Relaxed structures from a DFT study of interstitial H near the interface of amorphous SiO2 on amorphous InGaZnO4

They can include metastable forms and reference structures, such as a clean host or a free molecule. Learned potentials proposed many of the starting structures, and made any amorphous part.

A periodic cell (Ga20HIn20O150Si35Zn20, charge +1), relaxed in r2SCAN:
246
Lattice="11 0 0 0 11 0 0 0 26.3236" pbc="T T T"
O 7.621 9.985 0.146
Si 9.31 10 0.101
O 4.676 10.42 0.114
H 1.083 10.851 0.143
O 9.89 0.457 0.353
O 6.785 1.89 0.393
O 1.508 7.536 0.5
Zn 8.932 2.06 0.592
O 4.682 3.725 0.574
Zn 0.449 5.779 0.589
O 1.947 10.666 0.566
Ga 6.289 0.177 0.733
O 2.237 2.505 0.722
In 5.377 5.788 0.896
O 9.543 5.993 1.017
O 6.63 7.455 1.145
O 9.937 8.975 1.22
Zn 2.994 3.916 2.002
In 8.59 7.482 1.984
Ga 0.816 8.585 2.018
O 9.032 3.17 2.16
O 1.048 4.734 2.202
In 1.931 1.099 2.281
O 6.093 10.767 2.484
O 4.299 5.396 2.661
Zn 4.687 9.354 2.731
O 2.652 8.44 2.809
Ga 10.649 3.629 2.859
O 0.757 10.258 3.048
O 5.992 2.831 3.157
O 10.873 7.409 3.156
O 3.512 10.916 3.206
O 0.398 2.019 3.311
Zn 7.851 2.465 3.486
O 3.127 2.553 3.467
Zn 3.628 6.977 3.72
O 8.133 8.524 3.72
Ga 5.564 4.508 3.778
O 7.03 5.627 3.901
Zn 7.396 10.273 3.92
In 5.03 1.19 3.998
Zn 0.752 5.865 4.014
Ga 2.25 9.849 4.117
O 5.111 8.171 4.234
O 8.55 0.808 4.268
O 10.32 4.503 4.51
In 10.643 0.606 4.665
O 2.418 6.127 4.933
Zn 6.798 7.379 4.918
In 9.908 8.174 4.868
Ga 2.584 2.229 5.224
O 1.793 0.555 5.33
O 6.074 10.829 5.252
O 4.779 4.589 5.441
In 8.369 4.928 5.427
O 7.287 3.124 5.561
O 2.68 9.007 5.669
O 10.698 9.817 5.747
O 4.297 1.907 5.91
O 8.565 6.94 5.901
Zn 4.979 9.277 5.98
O 0.194 6.964 6.1
O 10.146 1.843 6.326
O 1.867 3.586 6.27
Ga 3.179 4.994 6.298
In 7.968 1.261 6.404
Zn 10.875 3.646 6.363
Ga 1.898 7.533 6.504
Ga 5.63 3.484 6.729
O 6.197 7.922 6.934
In 1.998 10.479 7.228
O 9.461 4.752 7.298
O 8.225 10.416 7.298
O 3.045 6.415 7.435
Ga 10.025 6.595 7.538
O 6.15 1.8 7.619
O 6.616 4.89 7.627
Zn 10.08 9.793 7.632
O 4.226 10.132 7.588
Ga 4.513 0.948 7.672
O 4.01 3.911 7.896
Ga 7.528 8.807 7.86
O 2.737 1.285 8.116
O 1.557 8.607 8.139
O 9.231 8.105 8.284
Zn 10.379 1.646 8.381
Zn 5.66 6.592 8.368
O 8.5 2.202 8.454
Ga 2.403 3.037 8.465
O 0.335 10.982 8.457
Ga 7.965 4.016 8.613
O 0.563 3.241 8.752
O 0.386 6.125 8.782
Ga 6.791 1.473 9.44
In 2.29 6.971 9.397
O 4.355 7.631 9.493
O 6.859 9.146 9.557
O 5.007 0.721 9.689
Ga 10.782 4.657 9.685
In 4.762 9.61 9.759
O 6.623 3.306 9.922
Zn 4.839 4.113 9.853
O 8.946 4.911 9.92
Zn 0.932 9.668 10
O 3.134 3.028 10.245
O 6.278 6.108 10.408
O 3.483 5.555 10.573
O 2.84 10.129 10.742
O 10.309 10.362 10.838
O 7.663 0.703 10.858
In 8.366 9.633 10.906
In 3.151 1.131 11.017
O 1.383 8.011 11.075
Ga 7.924 5.854 11.212
O 0.54 4.976 11.337
Ga 4.776 6.734 11.319
O 9.771 2.538 11.41
Zn 2.369 4.27 11.536
O 8.957 7.314 11.648
Ga 10.579 0.917 11.831
In 7.74 2.661 11.832
O 1.277 1.622 11.975
O 4.767 8.514 12.03
O 5.703 2.507 12.345
In 0.14 6.918 12.348
Zn 10.565 3.851 12.626
O 7.602 4.654 12.577
In 2.699 8.939 12.736
O 7.576 9.485 12.823
O 3.603 1.116 13.086
O 4.572 5.735 13.072
O 9.922 0.069 13.401
O 2.19 6.877 13.383
Si 5.114 1.546 13.549
O 2.461 4.179 13.464
Zn 8.508 7.9 13.549
Ga 5.758 9.208 13.528
O 10.224 5.519 13.643
O 5.936 0.142 13.668
Zn 7.913 0.211 13.734
O 10.401 8.405 13.68
O 1.365 10.174 13.745
In 5.961 4.239 13.904
Si 3.12 5.637 13.898
In 1.899 2.052 14.008
O 8.215 2.113 14.008
O 10.852 2.697 14.147
Si 10.831 9.9 14.135
O 6.641 7.763 14.394
O 4.081 9.225 14.506
O 5.113 2.551 14.788
Si 9.459 2.562 14.981
Si 9.753 5.472 15.192
O 8.65 6.668 15.415
O 9.082 4.044 15.534
O 6.355 5.316 15.546
O 3.427 5.66 15.486
Si 6.997 6.75 15.628
O 10.363 10.04 15.696
O 2.1 2.05 15.987
O 0.036 5.703 16.13
Si 4.052 9.704 16.076
O 9.713 1.559 16.218
O 5.385 10.592 16.29
O 2.744 10.545 16.484
O 7.896 10.767 16.479
Si 9.502 0.016 16.653
Si 3.594 5.131 17.016
O 6.64 7.435 17.045
Si 2.475 1.021 17.141
O 4.398 3.754 17.068
O 4.196 8.468 17.095
Si 6.513 0.192 17.255
O 6.32 1.793 17.394
O 2.094 4.969 17.631
Si 0.579 5.531 17.63
Si 4.971 2.539 17.936
Si 5.247 7.52 17.874
O 3.797 1.427 18.008
O 4.452 6.125 17.974
O 1.282 0.934 18.23
O 9.934 10.767 18.181
O 0.558 7.018 18.285
O 10.592 4.566 18.489
O 6.47 10.555 18.749
Si 10.927 0.717 19.046
O 10.087 2.081 19.282
O 5.713 8.099 19.327
O 5.368 3.103 19.414
O 2.586 8.15 19.602
Si 1.148 7.407 19.721
Si 10.353 3.59 19.752
Si 5.856 9.621 19.908
O 4.333 10 20.34
O 3.138 4.023 20.441
O 0.267 0.048 20.472
O 0.155 8.409 20.516
O 1.363 6.055 20.572
O 0.665 3.539 20.687
Si 4.721 3.865 20.662
O 9.123 4.112 20.7
O 5.279 5.379 20.867
Si 3.321 8.86 20.864
Si 1.789 4.597 21.086
Si 0.597 9.74 21.34
O 6.702 9.753 21.281
O 4.057 7.691 21.737
O 2.169 9.598 21.731
O 4.987 3.03 22.025
Si 5.026 6.439 22.057
Si 8.838 3.933 22.277
O 6.494 6.984 22.427
O 7.572 2.979 22.54
O 1.935 4.737 22.689
O 10.806 9.84 22.733
O 8.933 7.993 22.823
Si 6.71 10.34 22.806
O 6.058 0.819 22.877
Si 6.119 2.418 22.991
O 10.179 3.409 23.014
O 8.526 5.365 23.041
Si 7.872 6.852 23.209
O 8.285 10.53 23.184
O 4.387 5.619 23.335
Si 9.431 9.425 23.422
Si 2.926 5.14 23.879
O 5.977 9.388 23.881
O 5.791 2.874 24.518
Si 10.598 3.444 24.579
O 2.348 6.435 24.687
O 0.79 2.382 24.839
O 2.988 3.813 24.828
O 7.607 6.919 24.823
O 3.054 1.025 24.993
O 9.709 9.309 25.011
O 2.828 9.15 25.062
O 10.916 4.946 25.165
Si 2.307 2.456 25.417
O 9.188 3.143 25.36
In 8.723 5.248 25.633
In 6.237 8.409 25.622
Si 2.734 7.629 25.709
Si 3.216 10.584 25.732
Si 5.989 3.204 26.087
O 4.28 7.328 26.207
O 6.889 4.564 26.295

A periodic cell (Ga20HIn20O150Si35Zn20, charge +1), relaxed in HSE06:
246
Lattice="11 0 0 0 11 0 0 0 26.3236" pbc="T T T"
O 9.626 0.63 0.018
O 6.829 4.607 0.006
O 6.611 1.965 0.397
O 4.561 3.852 0.497
O 1.557 7.495 0.532
Zn 8.618 2.31 0.612
Ga 6.14 0.219 0.677
O 2.192 2.463 0.738
Zn 0.362 5.846 0.675
O 2.078 10.419 0.811
In 5.34 5.869 0.914
O 9.448 6.139 0.98
O 6.533 7.586 1.091
O 9.627 9.265 1.219
In 8.491 7.658 1.876
Zn 2.993 3.885 1.996
Ga 1.224 8.678 2.01
In 1.988 0.988 2.242
O 9.054 3.178 2.222
O 1.039 4.711 2.186
O 6.128 10.764 2.429
O 4.361 5.401 2.69
Zn 4.769 9.349 2.799
Ga 10.714 3.559 2.884
O 2.907 8.456 2.871
O 0.102 7.494 3.042
O 0.866 10.2 3.142
O 0.414 1.917 3.241
O 6.021 2.826 3.176
O 3.604 10.935 3.328
O 3.116 2.533 3.455
Zn 7.882 2.489 3.576
O 8.191 8.527 3.709
Ga 5.605 4.503 3.802
Zn 3.764 6.966 3.841
O 7.068 5.603 3.946
Zn 0.838 5.877 3.943
Zn 7.474 10.295 3.873
In 5.1 1.197 4.044
Ga 2.35 9.895 4.224
O 8.608 0.818 4.279
O 5.229 8.178 4.328
O 10.405 4.482 4.503
In 10.693 0.599 4.685
In 10.036 8.152 4.728
O 2.475 6.1 4.942
Zn 6.914 7.374 4.955
Ga 2.628 2.202 5.216
O 6.19 10.851 5.25
O 1.818 0.54 5.393
In 8.462 4.923 5.398
O 4.809 4.553 5.461
O 7.358 3.132 5.572
O 2.729 8.992 5.729
O 10.631 9.808 5.71
O 8.697 6.934 5.828
O 4.322 1.876 5.918
Zn 5.113 9.295 6.029
O 0.26 6.991 6.062
O 10.181 1.841 6.329
O 1.917 3.554 6.274
Ga 3.207 4.968 6.314
In 8.009 1.252 6.41
Zn 10.926 3.64 6.387
Ga 1.945 7.519 6.532
Ga 5.682 3.505 6.76
O 6.306 7.929 6.992
O 9.503 4.769 7.286
In 2.066 10.468 7.288
O 8.245 10.486 7.435
O 3.063 6.382 7.455
Ga 10.064 6.62 7.474
O 6.185 1.823 7.614
Zn 10.111 9.794 7.592
O 4.295 10.146 7.598
Ga 4.554 0.964 7.694
O 6.65 4.893 7.656
O 4.041 3.884 7.912
Ga 7.592 8.842 7.931
O 2.781 1.271 8.152
O 1.611 8.602 8.162
O 9.281 8.107 8.259
Zn 10.413 1.638 8.384
Zn 5.735 6.619 8.416
O 8.534 2.218 8.455
Ga 2.432 3.022 8.476
O 0.367 10.964 8.455
Ga 8 4.019 8.619
O 0.595 3.255 8.744
O 0.42 6.145 8.746
Ga 6.838 1.482 9.428
In 2.321 6.972 9.407
O 4.379 7.647 9.511
O 6.892 9.13 9.62
O 5.055 0.719 9.686
Ga 10.811 4.691 9.652
In 4.794 9.618 9.772
O 6.657 3.304 9.93
Zn 4.86 4.085 9.861
O 8.978 4.912 9.919
Zn 0.937 9.656 10.016
O 3.146 3.015 10.262
O 6.306 6.119 10.426
O 3.514 5.557 10.569
O 2.876 10.133 10.753
O 7.685 0.719 10.858
In 8.376 9.684 10.948
O 10.319 10.371 10.853
In 3.163 1.126 11.034
O 1.4 8.001 11.085
Ga 7.952 5.841 11.216
O 0.551 4.984 11.319
Ga 4.796 6.735 11.324
O 9.781 2.518 11.435
Zn 2.382 4.287 11.527
O 8.981 7.287 11.674
In 7.756 2.65 11.841
Ga 10.595 0.911 11.865
O 1.294 1.602 11.997
O 4.769 8.497 12.055
O 5.726 2.505 12.346
In 0.142 6.915 12.349
Zn 10.58 3.849 12.612
O 7.609 4.638 12.57
In 2.706 8.917 12.74
O 7.584 9.48 12.846
O 3.618 1.147 13.091
O 4.579 5.721 13.076
O 9.935 0.046 13.417
O 2.201 6.865 13.376
Si 5.135 1.55 13.546
O 2.471 4.178 13.457
Ga 5.76 9.201 13.54
O 10.24 5.505 13.642
Zn 8.515 7.887 13.555
O 5.936 0.138 13.657
O 10.41 8.386 13.693
Zn 7.915 0.194 13.789
O 1.372 10.131 13.753
In 5.976 4.239 13.894
Si 3.128 5.631 13.895
In 1.917 2.077 14.007
O 8.237 2.096 14.004
O 10.867 2.694 14.144
Si 10.84 9.875 14.147
O 6.65 7.773 14.424
O 4.078 9.222 14.508
O 5.151 2.555 14.78
Si 9.476 2.55 14.971
Si 9.756 5.452 15.182
O 8.655 6.645 15.406
O 9.088 4.026 15.525
O 6.358 5.313 15.53
O 3.412 5.655 15.484
Si 7.007 6.737 15.633
O 10.35 10.018 15.703
O 2.094 2.002 15.976
O 0.031 5.681 16.126
Si 4.048 9.696 16.074
O 9.725 1.544 16.205
O 5.363 10.615 16.258
O 7.88 10.788 16.448
O 2.733 10.507 16.514
Si 9.49 0.008 16.64
Si 3.576 5.128 17.009
Si 2.453 0.991 17.142
O 4.364 3.743 17.059
O 6.663 7.394 17.064
O 4.237 8.464 17.084
Si 6.492 0.201 17.225
O 6.293 1.795 17.394
O 2.078 4.969 17.63
Si 0.56 5.518 17.626
Si 4.936 2.529 17.924
Si 5.261 7.499 17.869
O 3.77 1.414 18.005
O 4.443 6.119 17.958
O 1.25 0.921 18.221
O 9.898 10.762 18.172
O 0.53 7.008 18.266
O 10.568 4.559 18.486
O 6.433 10.534 18.698
Si 10.891 0.713 19.032
O 10.046 2.075 19.264
O 5.713 8.083 19.322
O 5.32 3.093 19.401
O 2.56 8.13 19.587
Si 10.301 3.582 19.741
Si 1.126 7.387 19.699
Si 5.835 9.615 19.871
O 4.314 9.965 20.327
O 3.066 3.949 20.449
O 0.224 0.037 20.453
O 1.339 6.025 20.53
O 0.136 8.39 20.491
Si 4.653 3.833 20.646
O 0.597 3.518 20.687
O 9.082 4.111 20.698
O 5.167 5.358 20.842
Si 3.29 8.839 20.85
Si 1.728 4.568 21.069
O 6.706 9.822 21.209
Si 0.572 9.726 21.304
O 3.982 7.662 21.742
O 2.139 9.601 21.694
O 4.952 3.005 22
Si 4.926 6.393 22.05
Si 8.795 3.962 22.277
O 6.402 6.917 22.402
O 7.532 3.007 22.537
O 1.836 4.732 22.668
O 10.773 9.802 22.692
Si 6.692 10.368 22.743
O 8.833 8.003 22.762
O 6.045 0.84 22.908
Si 6.084 2.439 22.982
O 10.127 3.442 23.041
O 8.479 5.396 23.033
O 8.272 10.565 23.107
Si 7.779 6.867 23.181
O 4.283 5.553 23.314
Si 9.373 9.421 23.337
O 5.979 9.339 23.736
Si 2.832 5.054 23.871
O 5.736 2.946 24.49
Si 10.486 3.498 24.616
O 2.278 6.334 24.714
O 2.826 3.673 24.75
O 7.513 6.968 24.791
O 9.639 9.329 24.937
O 0.572 2.335 24.984
O 2.743 9.083 25.037
O 2.821 0.901 25.066
O 10.829 4.969 25.22
O 9.039 3.238 25.337
Si 2.157 2.359 25.447
In 6.056 8.493 25.545
In 8.641 5.357 25.616
Si 2.697 7.572 25.662
H 10.348 0.915 25.758
Si 3.062 10.475 25.847
Si 5.87 3.297 26.054
O 4.257 7.29 26.103
O 7.462 10.143 26.235
Si 9.104 10.046 26.268
O 4.667 10.36 26.277

A periodic cell (Ga20HIn20O150Si35Zn20, charge -1), relaxed in HSE06:
246
Lattice="11 0 0 0 11 0 0 0 26.3236" pbc="T T T"
O 6.841 4.494 0.033
Si 9.399 10.045 0.075
O 9.875 0.532 0.271
O 6.741 1.827 0.317
O 7.765 9.93 0.293
Zn 8.885 2.098 0.441
O 4.62 3.67 0.565
Zn 0.407 5.815 0.613
O 1.549 7.441 0.572
O 2.051 2.522 0.707
O 5.134 9.911 0.701
O 1.688 10.357 0.748
Ga 6.47 0.11 0.943
In 5.413 5.748 0.932
O 9.527 6.034 1.12
O 6.769 7.318 1.138
O 10.065 9.032 1.172
Zn 2.989 3.883 1.929
Ga 0.89 8.791 1.904
In 8.665 7.643 2.006
In 1.831 0.985 2.123
O 9.103 3.057 2.111
O 1.034 4.739 2.206
Zn 4.461 9.28 2.376
O 6.618 0.434 2.72
O 4.319 5.415 2.674
O 2.616 8.487 2.838
Ga 10.666 3.597 2.862
O 10.88 7.547 3.135
O 3.555 10.937 3.099
Zn 7.813 2.17 3.213
O 6.074 3.012 3.244
O 0.744 10.317 3.201
O 3.14 2.523 3.338
O 0.498 2.047 3.384
Zn 3.638 7.015 3.688
In 4.98 1.331 3.796
Ga 5.608 4.639 3.842
O 8.161 8.697 3.768
O 7.088 5.726 3.926
Zn 0.764 5.955 3.878
O 5.129 8.251 4.071
Ga 2.321 9.934 4.131
Zn 7.314 10.385 4.243
O 8.59 0.88 4.512
O 10.331 4.554 4.472
In 10.709 0.644 4.718
Zn 6.831 7.467 4.832
O 2.396 6.216 4.912
In 9.969 8.275 4.86
Ga 2.579 2.297 5.09
O 1.939 0.579 5.341
In 8.43 4.994 5.376
O 5.696 10.914 5.353
O 4.846 4.828 5.509
O 4.388 2.178 5.715
O 2.728 9.043 5.683
O 7.286 3.29 5.806
O 10.792 9.869 5.815
O 8.628 7.011 5.889
Zn 4.845 9.118 5.894
O 1.912 3.659 6.128
O 0.205 7.058 6.126
Zn 10.945 3.768 6.314
Ga 3.168 5.064 6.252
O 10.322 1.933 6.364
In 8.143 1.494 6.538
Ga 1.897 7.595 6.503
Ga 5.631 3.605 6.763
O 6.219 7.946 6.869
Ga 4.738 0.789 6.958
O 8.231 10.476 7.131
O 9.501 4.84 7.296
In 2.052 10.544 7.268
O 3 6.447 7.432
Ga 10.01 6.689 7.517
Zn 10.085 9.912 7.636
O 4.302 10.101 7.588
O 6.136 1.74 7.694
O 6.577 4.955 7.815
Ga 7.535 8.895 7.753
O 3.021 1.291 7.875
O 4.028 3.978 7.891
O 1.635 8.674 8.184
O 9.225 8.212 8.273
Zn 10.517 1.765 8.402
Zn 5.728 6.672 8.388
O 0.395 0.053 8.495
O 8.634 2.308 8.453
Ga 2.569 2.933 8.462
Ga 7.991 4.036 8.617
O 0.738 3.309 8.739
O 0.361 6.227 8.812
In 2.318 6.975 9.39
O 6.85 9.208 9.448
Ga 6.538 1.446 9.526
O 4.388 7.637 9.52
Ga 10.846 4.696 9.632
In 4.713 9.634 9.666
Zn 4.871 4.152 9.796
O 6.624 3.281 9.948
O 9.002 4.846 9.955
Zn 0.961 9.632 10.005
O 5.007 0.604 10.111
O 3.202 2.95 10.26
O 6.345 6.159 10.479
O 3.53 5.548 10.566
O 7.726 0.749 10.746
In 8.343 9.71 10.775
O 2.806 10.093 10.799
O 10.322 10.315 10.846
In 3.226 1.079 11.142
O 1.411 7.944 11.099
Ga 7.985 5.814 11.225
O 0.583 4.931 11.319
Ga 4.812 6.723 11.337
O 9.847 2.454 11.447
Zn 2.415 4.237 11.493
O 9.045 7.231 11.66
In 7.812 2.645 11.766
Ga 10.65 0.843 11.86
O 1.341 1.545 12.056
O 4.755 8.448 12.107
In 0.158 6.857 12.344
O 5.811 2.458 12.41
Zn 10.627 3.794 12.617
O 7.662 4.598 12.572
In 2.711 8.87 12.732
O 7.565 9.472 12.684
O 4.614 5.674 13.081
O 3.679 1.135 13.201
O 2.507 4.137 13.444
O 2.229 6.818 13.395
O 9.98 10.991 13.419
Zn 8.535 7.931 13.457
Ga 5.782 9.189 13.531
Zn 7.969 0.17 13.635
Si 5.211 1.525 13.619
O 10.262 5.451 13.648
O 6.003 0.102 13.739
O 10.422 8.333 13.707
O 1.401 10.055 13.808
In 6.045 4.212 13.896
Si 3.165 5.587 13.894
O 8.293 2.053 13.97
In 1.958 2.072 14.05
O 10.909 2.664 14.176
Si 10.862 9.816 14.17
O 6.782 7.833 14.437
O 4.133 9.209 14.549
O 5.251 2.542 14.843
Si 9.502 2.501 14.969
Si 9.788 5.402 15.19
O 9.103 3.977 15.526
O 6.372 5.365 15.495
O 3.447 5.602 15.486
O 8.716 6.6 15.472
Si 7.08 6.758 15.64
O 10.342 9.963 15.714
O 2.146 2.011 16.021
O 0.092 5.598 16.108
Si 4.096 9.686 16.108
O 9.735 1.49 16.204
O 5.4 10.604 16.354
O 2.779 10.508 16.531
O 7.907 10.731 16.588
Si 9.512 10.96 16.673
Si 3.633 5.106 17.018
O 4.427 3.725 17.085
O 6.699 7.411 17.067
O 4.256 8.448 17.119
Si 2.511 0.986 17.173
Si 6.526 0.174 17.335
O 6.347 1.776 17.482
O 2.138 4.959 17.648
Si 0.607 5.47 17.616
Si 5.303 7.493 17.887
O 3.82 1.406 18.043
Si 4.985 2.522 17.976
O 4.505 6.101 17.959
O 9.993 10.714 18.183
O 1.318 0.907 18.255
O 0.53 6.96 18.251
O 10.625 4.498 18.464
O 6.443 10.534 18.822
Si 10.954 0.685 19.048
O 10.099 2.037 19.253
O 5.746 8.064 19.348
O 5.331 3.107 19.449
O 2.533 8.089 19.582
Si 10.34 3.546 19.735
Si 1.091 7.363 19.694
Si 5.828 9.578 19.962
O 4.283 9.911 20.341
O 0.095 8.393 20.438
O 0.275 0.03 20.476
O 3.099 4.056 20.479
O 9.072 4.059 20.614
O 1.267 6.026 20.571
O 0.635 3.505 20.69
Si 4.677 3.853 20.701
O 5.277 5.346 20.906
Si 3.259 8.782 20.857
Si 1.728 4.587 21.115
Si 0.544 9.69 21.309
O 6.633 9.737 21.342
O 3.946 7.598 21.727
O 2.106 9.522 21.714
O 4.915 2.978 22.032
Si 4.952 6.392 22.096
Si 8.741 3.973 22.198
O 7.503 2.982 22.47
O 6.354 7.034 22.497
O 1.851 4.74 22.711
O 10.73 9.766 22.671
O 8.388 5.423 22.829
O 8.804 8.017 22.813
O 6.024 0.815 22.901
Si 6.694 10.346 22.865
Si 6.078 2.412 22.993
O 10.091 3.52 22.959
O 8.284 10.587 23.139
Si 7.766 6.861 23.216
O 4.312 5.526 23.326
Si 9.359 9.422 23.404
Si 2.875 5.037 23.912
O 6.074 9.394 23.982
O 5.765 2.911 24.498
Si 10.471 3.57 24.532
H 0.787 10.443 24.666
O 0.624 2.479 24.803
O 2.93 3.655 24.768
O 2.352 6.292 24.789
O 7.556 6.869 24.826
O 9.665 9.305 24.976
O 2.727 0.882 25.134
O 2.778 9.02 25.118
O 10.785 5.046 25.158
O 9.05 3.269 25.276
Si 2.125 2.387 25.413
Si 1.995 10.427 25.465
In 8.634 5.331 25.779
Si 2.747 7.527 25.773
In 6.177 8.496 25.799
Si 5.932 3.149 26.089
O 4.291 7.223 26.248

A periodic cell (Ga20HIn20O150Si35Zn20, charge -1), relaxed in HSE06:
246
Lattice="11 0 0 0 11 0 0 0 26.3236" pbc="T T T"
H 7.355 0.902 0.08
Si 9.683 9.89 0.072
O 8.113 9.457 0.217
O 4.077 4.355 0.29
O 6.556 4.361 0.336
Zn 8.789 1.829 0.537
O 5.001 2.035 0.549
O 10.063 0.387 0.621
O 1.935 2.33 0.599
Zn 0.341 5.809 0.59
O 1.695 7.294 0.563
Ga 5.891 0.5 0.685
O 2.045 10.243 0.751
In 5.237 5.967 1.022
O 10.432 8.839 1.042
O 9.431 6.064 1.123
O 6.486 7.585 1.22
In 0.961 0.763 1.63
In 8.551 7.812 1.646
Zn 2.838 3.688 1.864
Ga 1.142 8.577 1.93
O 9.047 3.151 1.96
O 0.999 4.677 2.138
O 6.114 10.825 2.358
Zn 4.705 9.457 2.733
Ga 10.622 3.606 2.797
O 4.332 5.541 2.796
O 2.848 8.534 2.842
O 0.725 10.229 3.117
O 0.399 1.994 3.194
O 6.06 2.901 3.169
O 0.199 7.439 3.153
Zn 7.897 2.578 3.41
O 3.644 10.981 3.395
O 3.303 2.85 3.55
O 8.284 8.665 3.504
Zn 7.495 10.41 3.715
Ga 5.501 4.533 3.807
O 7.029 5.583 3.893
Zn 0.902 5.806 3.869
Zn 3.711 7.089 3.853
In 5.049 1.306 3.974
Ga 2.295 10.023 4.101
O 8.629 0.944 4.156
O 5.234 8.298 4.303
O 10.332 4.484 4.45
Zn 6.939 7.439 4.617
In 10.681 0.666 4.673
In 10.033 8.169 4.683
O 2.441 6.169 4.987
Ga 2.606 2.279 5.118
O 6.301 10.997 5.208
O 1.751 0.651 5.372
In 8.405 5.013 5.378
O 4.822 4.65 5.52
O 7.335 3.207 5.621
O 8.577 7.046 5.7
O 2.527 9.082 5.657
O 10.459 9.879 5.678
O 4.284 1.914 5.914
Zn 5.241 9.403 5.961
O 0.193 7.06 6.14
In 7.925 1.254 6.292
O 10.111 1.9 6.302
O 1.885 3.587 6.292
Zn 10.879 3.691 6.309
Ga 3.19 5 6.32
Ga 1.918 7.553 6.481
Ga 5.702 3.556 6.747
O 6.254 8.013 7.04
In 2.035 10.516 7.214
O 9.478 4.859 7.27
O 3.018 6.423 7.46
O 4.301 10.193 7.503
O 8.184 10.586 7.523
Ga 4.53 1.02 7.621
O 6.167 1.867 7.606
Ga 10.087 6.664 7.557
Zn 10.055 9.861 7.558
O 6.624 4.941 7.716
O 4.016 3.909 7.917
Ga 7.572 8.89 7.911
O 2.777 1.264 8.203
O 1.647 8.661 8.2
Zn 10.38 1.673 8.314
O 9.257 8.156 8.263
O 0.344 0.005 8.401
Ga 2.411 3.031 8.441
Zn 5.752 6.666 8.401
O 8.525 2.268 8.464
Ga 8.004 4.056 8.604
O 0.583 3.263 8.758
O 0.403 6.182 8.839
Ga 6.871 1.494 9.377
In 2.342 6.998 9.401
O 4.397 7.665 9.533
O 6.886 9.138 9.623
In 4.79 9.648 9.64
O 5.081 0.728 9.663
Ga 10.825 4.679 9.685
Zn 4.859 4.098 9.811
O 6.655 3.316 9.934
O 8.992 4.9 9.939
Zn 0.978 9.655 9.948
O 3.148 3.031 10.25
O 6.347 6.163 10.449
O 3.544 5.578 10.577
O 2.917 10.13 10.736
O 7.718 0.741 10.839
O 10.359 10.357 10.821
In 8.401 9.706 10.877
In 3.224 1.128 10.977
O 1.44 8.009 11.111
Ga 7.981 5.856 11.222
O 0.581 4.968 11.349
Ga 4.828 6.753 11.325
O 9.825 2.519 11.446
Zn 2.426 4.299 11.525
O 9.042 7.277 11.673
Ga 10.641 0.9 11.82
In 7.788 2.69 11.777
O 1.343 1.569 11.977
O 4.784 8.47 12.126
In 0.185 6.902 12.349
O 5.79 2.505 12.363
Zn 10.61 3.839 12.639
O 7.653 4.647 12.579
In 2.746 8.917 12.726
O 7.606 9.48 12.781
O 3.683 1.146 13.054
O 4.624 5.708 13.09
O 9.993 0.035 13.384
O 2.244 6.86 13.406
Si 5.188 1.548 13.549
O 2.511 4.178 13.46
Zn 8.561 7.917 13.52
Zn 7.963 0.216 13.635
O 10.253 5.501 13.65
Ga 5.806 9.199 13.558
O 5.986 0.133 13.686
O 10.451 8.376 13.692
O 1.424 10.114 13.78
In 6.028 4.238 13.901
Si 3.177 5.625 13.907
In 1.971 2.065 13.957
O 8.288 2.085 13.977
Si 10.881 9.868 14.136
O 10.919 2.675 14.165
O 6.781 7.825 14.475
O 4.158 9.228 14.572
O 5.206 2.55 14.787
Si 9.512 2.521 14.964
Si 9.803 5.419 15.198
O 9.116 3.995 15.522
O 6.411 5.351 15.518
O 3.479 5.643 15.498
O 8.741 6.622 15.502
Si 7.095 6.754 15.674
O 10.359 10.002 15.681
O 2.286 2.046 15.906
O 0.128 5.569 16.093
Si 4.134 9.719 16.126
O 9.741 1.512 16.201
O 5.439 10.646 16.341
O 2.815 10.54 16.544
O 7.939 10.736 16.629
Si 9.543 10.979 16.668
Si 3.673 5.122 17.022
Si 2.569 1.055 17.105
O 4.524 3.775 17.083
O 6.72 7.396 17.108
O 4.31 8.504 17.163
Si 6.551 0.199 17.348
O 6.393 1.804 17.492
O 2.176 4.885 17.626
Si 0.659 5.436 17.595
Si 5.329 7.519 17.93
O 3.852 1.462 18.023
Si 5.035 2.56 17.984
O 4.495 6.142 17.985
O 1.317 1.073 18.117
O 0.665 6.95 18.173
O 10.072 10.725 18.161
O 10.647 4.513 18.468
O 6.422 10.566 18.834
Si 0.03 0.733 18.986
O 10.109 2.032 19.255
O 5.795 8.091 19.39
O 5.364 3.128 19.468
Si 1.174 7.354 19.633
O 2.653 8.014 19.621
Si 10.357 3.542 19.731
Si 5.861 9.611 20.002
O 0.164 8.431 20.275
O 0.506 0.061 20.36
O 3.14 4.134 20.449
O 4.322 9.887 20.443
O 1.234 6.023 20.534
O 9.096 4.034 20.631
O 0.669 3.486 20.663
Si 4.702 3.869 20.721
Si 3.32 8.72 20.924
O 5.363 5.33 20.99
Si 1.739 4.597 21.073
Si 0.609 9.695 21.189
O 6.709 9.855 21.355
O 2.114 9.429 21.733
O 4.025 7.563 21.816
O 4.857 2.949 22.04
Si 8.74 4.004 22.211
Si 5.008 6.341 22.205
O 10.638 9.803 22.426
O 7.411 3.146 22.515
O 1.82 4.732 22.663
O 6.391 6.966 22.709
O 8.544 5.5 22.782
Si 6.744 10.431 22.893
O 6.082 0.904 23.035
O 10.007 3.413 23.018
Si 6.026 2.51 23.065
O 8.8 8.065 23.166
O 8.316 10.644 23.253
O 4.294 5.424 23.358
Si 7.833 6.798 23.404
Si 9.453 9.521 23.431
Si 2.836 4.922 23.885
O 6.074 9.428 23.934
O 5.691 3.073 24.552
O 2.815 3.444 24.593
Si 10.361 3.361 24.594
O 2.29 6.184 24.74
O 0.511 2.229 24.761
O 10.145 9.674 24.875
O 2.749 0.731 25.006
O 7.571 6.626 24.999
O 2.721 8.953 24.987
Si 2.048 2.191 25.302
O 8.933 2.989 25.338
O 10.664 4.785 25.314
Si 2.756 7.45 25.645
In 6.196 8.513 25.701
Si 3.063 10.331 25.812
O 4.338 7.296 26.004
Si 5.317 3.4 26.11
In 8.463 4.959 26.059
O 4.663 10.232 26.3
